Relaxed structures: Fm-3m BaF2(111) on P21/m HfSe3(001)

5 cells of BaF2(111) on 4 of HfSe3(001), with [1-21] along [010]; the film is strained by −1.2% and −1.2% in the plane and +1.1% along its normal. The learned potential PET-MAD placed the film on the substrate, for up to three pairs of terminations. DFT then relaxed up to 6 Å on each side of the interface, with the rest of the substrate held and the rest of the film rigid, and the same atoms of each slab alone.

The interface (30 Ba, 60 F, 24 Hf and 72 Se atoms), relaxed in r2SCAN+rVV10:
186
Lattice="-7.4461 0 0 -3.723 -10.7531 0 0 0 60.48" pbc="T T F"
Se -6.514 -5.59 6.541
Se -2.791 -5.59 6.541
Se -6.514 -0.213 6.541
Se -2.791 -0.213 6.541
Se -10.245 -8.61 6.562
Se -6.521 -8.61 6.562
Se -6.521 -3.234 6.562
Se -2.799 -3.234 6.562
Hf -8.38 -9.793 8.162
Hf -4.657 -9.793 8.162
Hf -8.38 -4.417 8.162
Hf -4.657 -4.417 8.162
Se -8.377 -7.104 9.152
Se -4.654 -7.104 9.152
Se -4.654 -1.727 9.152
Se -0.93 -1.727 9.152
Se -10.239 -9.797 10.132
Se -6.516 -9.797 10.132
Se -6.516 -4.42 10.132
Se -2.793 -4.42 10.132
Hf -6.515 -7.108 11.119
Hf -2.792 -7.108 11.119
Hf -6.515 -1.731 11.119
Hf -2.792 -1.731 11.119
Se -8.377 -8.302 12.717
Se -4.654 -8.302 12.717
Se -8.377 -5.937 12.749
Se -4.654 -5.937 12.749
Se -8.377 -2.925 12.717
Se -4.654 -2.925 12.717
Se -4.654 -0.561 12.749
Se -0.931 -0.561 12.749
Se -10.238 -9.74 15.959
Se -6.515 -9.74 15.959
Se -6.515 -7.375 15.992
Se -2.792 -7.375 15.992
Se -6.515 -4.363 15.959
Se -2.792 -4.363 15.959
Se -6.515 -1.999 15.992
Se -2.792 -1.999 15.992
Hf -8.377 -8.569 17.589
Hf -4.654 -8.569 17.589
Hf -8.377 -3.192 17.589
Hf -4.654 -3.192 17.589
Se -8.377 -5.878 18.568
Se -4.654 -5.878 18.568
Se -4.654 -0.501 18.568
Se -0.931 -0.501 18.568
Se -10.238 -8.568 19.556
Se -6.515 -8.568 19.556
Se -6.515 -3.192 19.556
Se -2.792 -3.192 19.556
Hf -6.515 -5.877 20.534
Hf -2.792 -5.877 20.534
Hf -6.515 -0.5 20.534
Hf -2.792 -0.5 20.534
Se -8.377 -7.071 22.132
Se -4.654 -7.071 22.132
Se -4.654 -1.694 22.132
Se -0.931 -1.694 22.132
Se -8.377 -10.083 22.164
Se -4.654 -10.083 22.164
Se -8.377 -4.706 22.164
Se -4.654 -4.706 22.164
Se -10.238 -8.509 25.375
Se -6.515 -8.509 25.375
Se -6.515 -6.144 25.407
Se -2.792 -6.144 25.407
Se -6.515 -3.132 25.375
Se -2.792 -3.132 25.375
Se -6.515 -0.768 25.407
Se -2.792 -0.768 25.407
Hf -8.377 -7.338 27.004
Hf -4.654 -7.338 27.004
Hf -4.654 -1.961 27.004
Hf -0.931 -1.961 27.004
Se -8.379 -10.025 27.982
Se -4.652 -10.025 27.982
Se -8.376 -4.647 27.981
Se -4.653 -4.65 27.981
Se -6.514 -7.34 28.973
Se -2.794 -7.338 28.972
Se -6.517 -1.963 28.972
Se -2.79 -1.961 28.973
Hf -2.791 -4.641 29.95
Hf -10.236 -10.026 29.952
Hf -6.518 -10.027 29.951
Hf -6.514 -4.658 29.95
Se -8.393 -5.848 31.529
Se -4.668 -3.458 31.536
Se -8.371 -8.851 31.574
Se -4.66 -8.851 31.558
Se -4.635 -5.815 31.586
Se -8.355 -3.492 31.593
Se -4.651 -0.456 31.565
Se -0.938 -0.454 31.554
F -2.927 -7.9 34.246
F -6.649 -1.463 34.242
F -6.643 -10.058 34.254
F -6.659 -5.749 34.265
F -2.936 -3.616 34.268
Ba -9.137 -10.059 35.105
Ba -5.414 -7.903 35.103
Ba -9.143 -5.76 35.121
Ba -5.421 -3.604 35.12
Ba -1.69 -1.46 35.102
F -4.171 -10.059 36.029
F -7.896 -7.912 36.036
F -4.178 -5.759 36.044
F -7.901 -3.605 36.044
F -4.173 -1.452 36.036
F -9.137 -10.058 37.749
F -5.413 -7.909 37.75
F -1.69 -1.454 37.749
F -9.137 -5.758 37.76
F -5.414 -3.604 37.76
Ba -4.173 -10.058 38.692
Ba -7.895 -7.909 38.696
Ba -4.175 -5.758 38.699
Ba -7.898 -3.605 38.699
Ba -4.172 -1.454 38.695
F -6.655 -10.058 39.614
F -2.933 -7.907 39.614
F -6.656 -5.757 39.614
F -2.933 -3.606 39.614
F -6.655 -1.455 39.614
F -4.172 -10.057 41.376
F -7.895 -7.906 41.376
F -4.172 -5.756 41.376
F -7.895 -3.605 41.376
F -4.172 -1.454 41.376
Ba -6.655 -10.057 42.292
Ba -2.932 -7.907 42.292
Ba -6.655 -5.756 42.292
Ba -2.932 -3.605 42.292
Ba -6.655 -1.455 42.292
F -9.137 -10.058 43.207
F -5.415 -7.907 43.207
F -9.137 -5.757 43.207
F -5.415 -3.606 43.207
F -1.692 -1.455 43.207
F -6.654 -10.057 44.969
F -2.931 -7.906 44.969
F -6.654 -5.756 44.969
F -2.931 -3.605 44.969
F -6.654 -1.454 44.969
Ba -9.137 -10.057 45.884
Ba -5.414 -7.907 45.884
Ba -9.137 -5.756 45.884
Ba -5.414 -3.605 45.884
Ba -1.691 -1.455 45.884
F -4.173 -10.058 46.799
F -7.896 -7.907 46.799
F -4.173 -5.757 46.799
F -7.897 -3.606 46.799
F -4.174 -1.455 46.799
F -9.136 -10.057 48.561
F -5.413 -7.906 48.561
F -9.136 -5.756 48.561
F -5.413 -3.605 48.561
F -1.69 -1.454 48.561
Ba -4.176 -10.058 49.489
Ba -7.9 -7.907 49.489
Ba -4.176 -5.756 49.489
Ba -7.9 -3.606 49.489
Ba -4.176 -1.455 49.489
F -6.655 -10.056 50.422
F -2.932 -7.905 50.422
F -6.655 -5.755 50.422
F -2.932 -3.604 50.422
F -6.655 -1.454 50.422
F -4.174 -10.059 52.144
F -7.897 -7.908 52.144
F -4.174 -5.758 52.144
F -7.897 -3.607 52.144
F -4.174 -1.456 52.144
Ba -6.657 -10.06 53.079
Ba -2.934 -7.91 53.079
Ba -6.657 -5.759 53.079
Ba -2.934 -3.608 53.079
Ba -6.657 -1.458 53.079
F -9.138 -10.057 53.937
F -5.415 -7.906 53.937
F -9.138 -5.755 53.937
F -5.415 -3.605 53.937
F -1.692 -1.454 53.937

The strained slab of Fm-3m BaF2(111) alone (30 Ba and 60 F atoms), relaxed in r2SCAN+rVV10:
90
Lattice="-7.4461 0 0 -3.723 -10.7531 0 0 0 33.6" pbc="T T F"
F -2.93 -7.91 6.95
F -6.652 -10.061 6.954
F -6.652 -5.76 6.951
F -2.93 -3.61 6.953
F -6.653 -1.46 6.953
Ba -9.138 -10.062 7.811
Ba -5.415 -7.912 7.809
Ba -9.138 -5.762 7.809
Ba -5.416 -3.611 7.809
Ba -1.691 -1.46 7.812
F -4.173 -10.062 8.744
F -7.895 -7.91 8.743
F -4.173 -5.76 8.742
F -7.895 -3.611 8.743
F -4.173 -1.459 8.745
F -9.135 -10.057 10.468
F -5.413 -7.907 10.466
F -9.136 -5.757 10.467
F -5.411 -3.606 10.467
F -1.687 -1.456 10.468
Ba -4.173 -10.057 11.401
Ba -7.896 -7.907 11.402
Ba -4.173 -5.757 11.4
Ba -7.896 -3.606 11.402
Ba -4.173 -1.455 11.4
F -6.654 -10.057 12.327
F -2.931 -7.906 12.327
F -6.654 -5.756 12.327
F -2.931 -3.605 12.327
F -6.654 -1.454 12.327
F -4.171 -10.056 14.089
F -7.894 -7.905 14.089
F -4.171 -5.755 14.089
F -7.894 -3.604 14.089
F -4.171 -1.453 14.089
Ba -6.653 -10.056 15.005
Ba -2.93 -7.906 15.005
Ba -6.653 -5.755 15.005
Ba -2.93 -3.604 15.005
Ba -6.653 -1.454 15.005
F -9.136 -10.057 15.92
F -5.413 -7.906 15.92
F -9.136 -5.756 15.92
F -5.413 -3.605 15.92
F -1.69 -1.454 15.92
F -6.653 -10.056 17.682
F -2.93 -7.905 17.682
F -6.653 -5.755 17.682
F -2.93 -3.604 17.682
F -6.653 -1.453 17.682
Ba -9.135 -10.056 18.598
Ba -5.412 -7.906 18.598
Ba -9.135 -5.755 18.598
Ba -5.412 -3.604 18.598
Ba -1.689 -1.454 18.598
F -4.172 -10.057 19.512
F -7.895 -7.906 19.512
F -4.172 -5.756 19.512
F -7.895 -3.605 19.512
F -4.172 -1.454 19.512
F -9.135 -10.056 21.275
F -5.412 -7.905 21.275
F -9.135 -5.755 21.275
F -5.412 -3.604 21.275
F -1.689 -1.453 21.275
Ba -4.175 -10.057 22.202
Ba -7.898 -7.906 22.202
Ba -4.175 -5.756 22.202
Ba -7.898 -3.605 22.202
Ba -4.175 -1.454 22.202
F -6.653 -10.055 23.135
F -2.93 -7.905 23.135
F -6.653 -5.754 23.135
F -2.93 -3.603 23.135
F -6.653 -1.453 23.135
F -4.173 -10.058 24.858
F -7.895 -7.907 24.858
F -4.173 -5.757 24.858
F -7.896 -3.606 24.858
F -4.173 -1.455 24.858
Ba -6.656 -10.059 25.792
Ba -2.933 -7.909 25.792
Ba -6.656 -5.758 25.792
Ba -2.933 -3.607 25.792
Ba -6.656 -1.457 25.792
F -9.136 -10.056 26.65
F -5.413 -7.905 26.65
F -9.136 -5.755 26.65
F -5.413 -3.604 26.65
F -1.69 -1.453 26.65
